Relaxed surfaces of Zr5Ge2Sb2 (Cmcm)

Miller indices refer to the conventional cell with roughly a = 14.7 Å, b = 8.4 Å, c = 5.8 Å. A slab's termination, or an adsorbate's site, needn't be the most stable one. Unless it was free, the lattice is the bulk crystal's, which may come from another functional.

A (100) slab (8 Ge, 8 Sb and 20 Zr atoms), relaxed in r2SCAN:
36
Lattice="5.8239 0 0 0 8.532 0 0 0 28.2633" pbc="T T F"
Sb 4.368 2.485 7.403
Sb 1.456 6.047 7.403
Zr 0 0 8.206
Zr 2.912 0 8.206
Zr 1.456 2.967 8.465
Zr 4.368 5.565 8.465
Ge 0 4.266 10.327
Ge 2.912 4.266 10.327
Zr 4.368 1.927 10.447
Zr 1.456 6.605 10.447
Ge 1.456 0.915 10.479
Ge 4.368 7.617 10.479
Zr 1.456 3.104 12.317
Zr 4.368 5.428 12.317
Zr 0 0 12.835
Zr 2.912 0 12.835
Sb 4.368 2.601 13.344
Sb 1.456 5.931 13.344
Sb 1.456 1.665 14.919
Sb 4.368 6.867 14.919
Zr 0 4.266 15.429
Zr 2.912 4.266 15.429
Zr 4.368 1.162 15.947
Zr 1.456 7.37 15.947
Zr 1.456 2.339 17.816
Ge 4.368 3.351 17.784
Ge 1.456 5.181 17.784
Zr 4.368 6.193 17.816
Ge 0 0 17.937
Ge 2.912 0 17.937
Zr 4.368 1.299 19.798
Zr 1.456 7.233 19.798
Zr 0 4.266 20.057
Zr 2.912 4.266 20.057
Sb 1.456 1.781 20.86
Sb 4.368 6.751 20.86
